Relaxed structures from a DFT study of CH3CCN(CH3)CH3 adsorbed on Al/Ni-terminated NiAl(110)

They can include metastable forms and reference structures, such as a clean host or a free molecule. Learned potentials proposed many of the starting structures, and made any amorphous part.

A slab (Al32C5H9NNi32), relaxed in rev-vdW-DF2 with the first 32 atoms held:
79
Lattice="9.9787 0 0 -3.3262 9.408 0 0 0 22.5" pbc="T T F"
Ni 0 0 6
Al 2.495 0 6
Ni 4.989 0 6
Al 7.484 0 6
Al -0.832 2.352 6
Ni 1.663 2.352 6
Al 4.158 2.352 6
Ni 6.652 2.352 6
Ni -1.663 4.704 6
Al 0.832 4.704 6
Ni 3.326 4.704 6
Al 5.821 4.704 6
Al -2.495 7.056 6
Ni 0 7.056 6
Al 2.495 7.056 6
Ni 4.989 7.056 6
Al 0.832 1.176 8.037
Ni 3.326 1.176 8.037
Al 5.821 1.176 8.037
Ni 8.316 1.176 8.037
Ni 0 3.528 8.037
Al 2.495 3.528 8.037
Ni 4.989 3.528 8.037
Al 7.484 3.528 8.037
Al -0.832 5.88 8.037
Ni 1.663 5.88 8.037
Al 4.158 5.88 8.037
Ni 6.653 5.88 8.037
Ni -1.663 8.232 8.037
Al 0.832 8.232 8.037
Ni 3.326 8.232 8.037
Al 5.821 8.232 8.037
Ni 0.008 0.011 10.014
Al 2.493 0 10.043
Al -0.819 2.352 10.05
Ni 1.662 2.354 10.02
Ni 6.68 2.369 10.043
Al 0.834 4.701 10.031
Ni 0.005 7.058 10.012
Al 2.487 7.053 10.049
Ni 1.657 9.403 10.012
Al 4.164 9.406 10.017
Al 4.159 2.351 10.052
Ni 3.365 4.715 10.105
Al 5.819 4.706 10.1
Ni 8.276 4.677 10.094
Ni 4.974 7.031 10.069
Al 7.479 7.048 10.072
Ni 8.324 1.15 11.947
Ni 3.317 8.284 11.929
Ni 3.315 1.15 11.971
Ni 0.028 3.531 11.962
Ni 1.628 5.862 11.964
Ni -1.641 8.267 11.976
Al 5.815 1.148 12.084
Ni 5.017 3.445 12.059
Al 2.499 3.507 12.144
Al -0.812 5.899 12.1
Ni 6.709 5.91 12.092
Al 5.835 8.26 12.093
Al 0.833 1.183 12.167
Al 4.047 5.968 12.24
Al 0.838 8.226 12.16
Al 7.557 3.446 12.309
C 5.97 4.478 13.467
C 5.365 5.705 13.735
N 7.012 3.785 14.295
H 5.742 2.111 14.525
H -1.796 5.525 14.59
H 4.787 7.399 14.943
C 5.374 6.473 15.038
C 6.486 2.671 15.107
C 7.921 4.601 15.125
H -1.138 4.023 15.306
H 7.312 2.004 15.39
H 6.383 6.753 15.378
H 4.906 5.87 15.836
H 5.993 3.062 16.014
H 7.456 4.862 16.088

A slab (Al32C5H9NNi32), relaxed in rev-vdW-DF2 with the first 32 atoms held:
79
Lattice="9.9787 0 0 -3.3262 9.408 0 0 0 22.5" pbc="T T F"
Ni 0 0 6
Al 2.495 0 6
Ni 4.989 0 6
Al 7.484 0 6
Al -0.832 2.352 6
Ni 1.663 2.352 6
Al 4.158 2.352 6
Ni 6.652 2.352 6
Ni -1.663 4.704 6
Al 0.832 4.704 6
Ni 3.326 4.704 6
Al 5.821 4.704 6
Al -2.495 7.056 6
Ni 0 7.056 6
Al 2.495 7.056 6
Ni 4.989 7.056 6
Al 0.832 1.176 8.037
Ni 3.326 1.176 8.037
Al 5.821 1.176 8.037
Ni 8.316 1.176 8.037
Ni 0 3.528 8.037
Al 2.495 3.528 8.037
Ni 4.989 3.528 8.037
Al 7.484 3.528 8.037
Al -0.832 5.88 8.037
Ni 1.663 5.88 8.037
Al 4.158 5.88 8.037
Ni 6.653 5.88 8.037
Ni -1.663 8.232 8.037
Al 0.832 8.232 8.037
Ni 3.326 8.232 8.037
Al 5.821 8.232 8.037
Al 2.477 0.014 10.039
Ni 9.967 0.003 10.015
Ni 6.654 2.334 10.02
Ni 1.659 2.362 10.02
Al 4.158 2.359 10.035
Ni -1.655 4.699 10.013
Ni 3.321 4.732 10.047
Al 5.831 4.69 10.042
Ni 4.978 7.043 10.039
Al -2.493 7.056 10.028
Ni 0.016 7.071 10.034
Ni 1.65 9.4 10.024
Al 9.145 2.349 10.056
Al 0.842 4.727 10.105
Al 2.5 7.066 10.125
Al 4.133 9.376 10.131
Ni 3.329 1.2 11.946
Ni 6.671 5.889 11.938
Ni -1.681 8.224 11.945
Ni 8.337 1.208 11.999
Ni -0.023 3.5 11.994
Ni 4.987 3.51 11.961
Al 2.485 3.506 12.139
Al 4.213 5.848 12.093
Al -0.854 5.864 12.135
Al 0.777 8.276 12.069
Al 5.851 8.258 12.125
Al 0.838 1.175 12.168
Al 5.829 1.195 12.151
Al 7.48 3.531 12.155
Ni 1.621 5.821 12.195
Ni 3.393 8.305 12.331
C 1.899 7.447 13.549
C 3.084 6.686 13.635
H 5.347 5.143 14.712
H 0.686 8.872 14.692
H 5.5 6.928 14.782
C 1.238 7.931 14.837
N 3.517 6.244 14.915
H 2.99 4.196 15.116
C 4.936 6.069 15.171
H 0.51 7.194 15.214
H 1.648 5.351 15.328
C 2.713 5.192 15.525
H 2.01 8.083 15.61
H 5.09 6.011 16.259
H 2.885 5.18 16.612

A slab (Al32C5H9NNi32), relaxed in rev-vdW-DF2 with the first 32 atoms held:
79
Lattice="9.9787 0 0 -3.3262 9.408 0 0 0 22.5" pbc="T T F"
Ni 0 0 6
Al 2.495 0 6
Ni 4.989 0 6
Al 7.484 0 6
Al -0.832 2.352 6
Ni 1.663 2.352 6
Al 4.158 2.352 6
Ni 6.652 2.352 6
Ni -1.663 4.704 6
Al 0.832 4.704 6
Ni 3.326 4.704 6
Al 5.821 4.704 6
Al -2.495 7.056 6
Ni 0 7.056 6
Al 2.495 7.056 6
Ni 4.989 7.056 6
Al 0.832 1.176 8.037
Ni 3.326 1.176 8.037
Al 5.821 1.176 8.037
Ni 8.316 1.176 8.037
Ni 0 3.528 8.037
Al 2.495 3.528 8.037
Ni 4.989 3.528 8.037
Al 7.484 3.528 8.037
Al -0.832 5.88 8.037
Ni 1.663 5.88 8.037
Al 4.158 5.88 8.037
Ni 6.653 5.88 8.037
Ni -1.663 8.232 8.037
Al 0.832 8.232 8.037
Ni 3.326 8.232 8.037
Al 5.821 8.232 8.037
Ni 4.998 0.023 10.05
Ni 6.646 2.345 10.038
Al 9.141 2.338 10.025
Al 4.156 2.363 10.05
Al 0.819 4.709 10.04
Ni 8.295 4.704 10.025
Ni 5.003 7.044 10.044
Al -2.491 7.052 10.044
Ni 0.012 7.051 10.017
Al 2.515 7.061 10.032
Ni 0.026 0.008 10.06
Al 2.507 0.006 10.073
Ni 1.652 2.341 10.065
Ni 3.33 4.678 10.069
Al 5.812 4.685 10.096
Al 4.189 9.392 10.055
Ni -0.083 3.51 11.909
Ni 1.689 5.93 11.948
Ni 3.489 1.103 12.014
Ni 8.382 1.176 11.988
Ni 6.685 5.897 11.986
Ni -1.655 8.207 11.96
Ni 3.378 8.187 11.985
Al 5.946 1.1 12.117
Ni 4.986 3.387 12.127
Al 2.379 3.636 12.113
Al -0.814 5.873 12.142
Al 0.866 8.193 12.128
Al 7.473 3.525 12.154
Al 4.198 5.841 12.164
Al 5.857 8.228 12.18
Al 0.891 1.19 12.345
C 2.763 2.256 13.494
C 4.158 2.351 13.645
N 1.693 1.632 14.309
H 0.633 3.455 14.476
H -0.659 9.184 14.553
H 5.994 2.104 14.809
C 4.902 2.066 14.936
C 2.044 0.464 15.14
C 0.932 2.611 15.114
H 4.645 1.087 15.372
H -2.21 9.35 15.419
H 0.027 2.124 15.506
H 4.638 2.842 15.675
H 1.549 2.983 15.951
H 2.575 0.771 16.056

A slab (Al32C5H9NNi32), relaxed in rev-vdW-DF2 with the first 32 atoms held:
79
Lattice="9.9787 0 0 -3.3262 9.408 0 0 0 22.5" pbc="T T F"
Ni 0 0 6
Al 2.495 0 6
Ni 4.989 0 6
Al 7.484 0 6
Al -0.832 2.352 6
Ni 1.663 2.352 6
Al 4.158 2.352 6
Ni 6.652 2.352 6
Ni -1.663 4.704 6
Al 0.832 4.704 6
Ni 3.326 4.704 6
Al 5.821 4.704 6
Al -2.495 7.056 6
Ni 0 7.056 6
Al 2.495 7.056 6
Ni 4.989 7.056 6
Al 0.832 1.176 8.037
Ni 3.326 1.176 8.037
Al 5.821 1.176 8.037
Ni 8.316 1.176 8.037
Ni 0 3.528 8.037
Al 2.495 3.528 8.037
Ni 4.989 3.528 8.037
Al 7.484 3.528 8.037
Al -0.832 5.88 8.037
Ni 1.663 5.88 8.037
Al 4.158 5.88 8.037
Ni 6.653 5.88 8.037
Ni -1.663 8.232 8.037
Al 0.832 8.232 8.037
Ni 3.326 8.232 8.037
Al 5.821 8.232 8.037
Ni 4.985 0.01 10.02
Al 7.484 0.008 10.034
Al -0.823 2.339 10.042
Ni 1.67 2.348 10.013
Ni 6.647 2.38 10.046
Al 0.831 4.705 10.028
Ni 3.341 4.718 10.034
Ni 8.301 4.692 10.043
Ni 4.975 7.05 10.021
Ni -0.013 7.059 10.016
Al 2.476 7.07 10.039
Ni 6.654 9.39 10.021
Al 4.167 2.374 10.105
Al 5.825 4.714 10.125
Al 7.458 7.024 10.131
Al -0.835 9.405 10.056
Ni 0.017 3.538 11.939
Ni 1.643 5.873 11.945
Ni 3.329 8.257 11.945
Ni 3.301 1.148 11.993
Ni 8.312 1.158 11.961
Ni -1.643 8.264 11.999
Al 5.809 1.155 12.138
Al 2.469 3.513 12.135
Al 7.536 3.494 12.096
Al -0.802 5.906 12.129
Al 4.102 5.925 12.066
Al 5.829 8.249 12.15
Al 0.825 1.179 12.155
Ni 4.94 3.47 12.193
Al 0.837 8.232 12.168
Ni 6.719 5.949 12.33
C 5.227 5.105 13.547
C 6.395 4.317 13.638
H 8.576 2.667 14.726
H 4.062 6.573 14.682
H -1.157 4.441 14.772
C 4.573 5.609 14.831
N 6.806 3.861 14.919
H 6.191 1.839 15.131
C 8.216 3.619 15.174
H 3.811 4.903 15.2
H 4.899 3.05 15.332
C 5.956 2.849 15.534
H 5.344 5.728 15.611
H 8.371 3.566 16.263
H 6.124 2.836 16.622
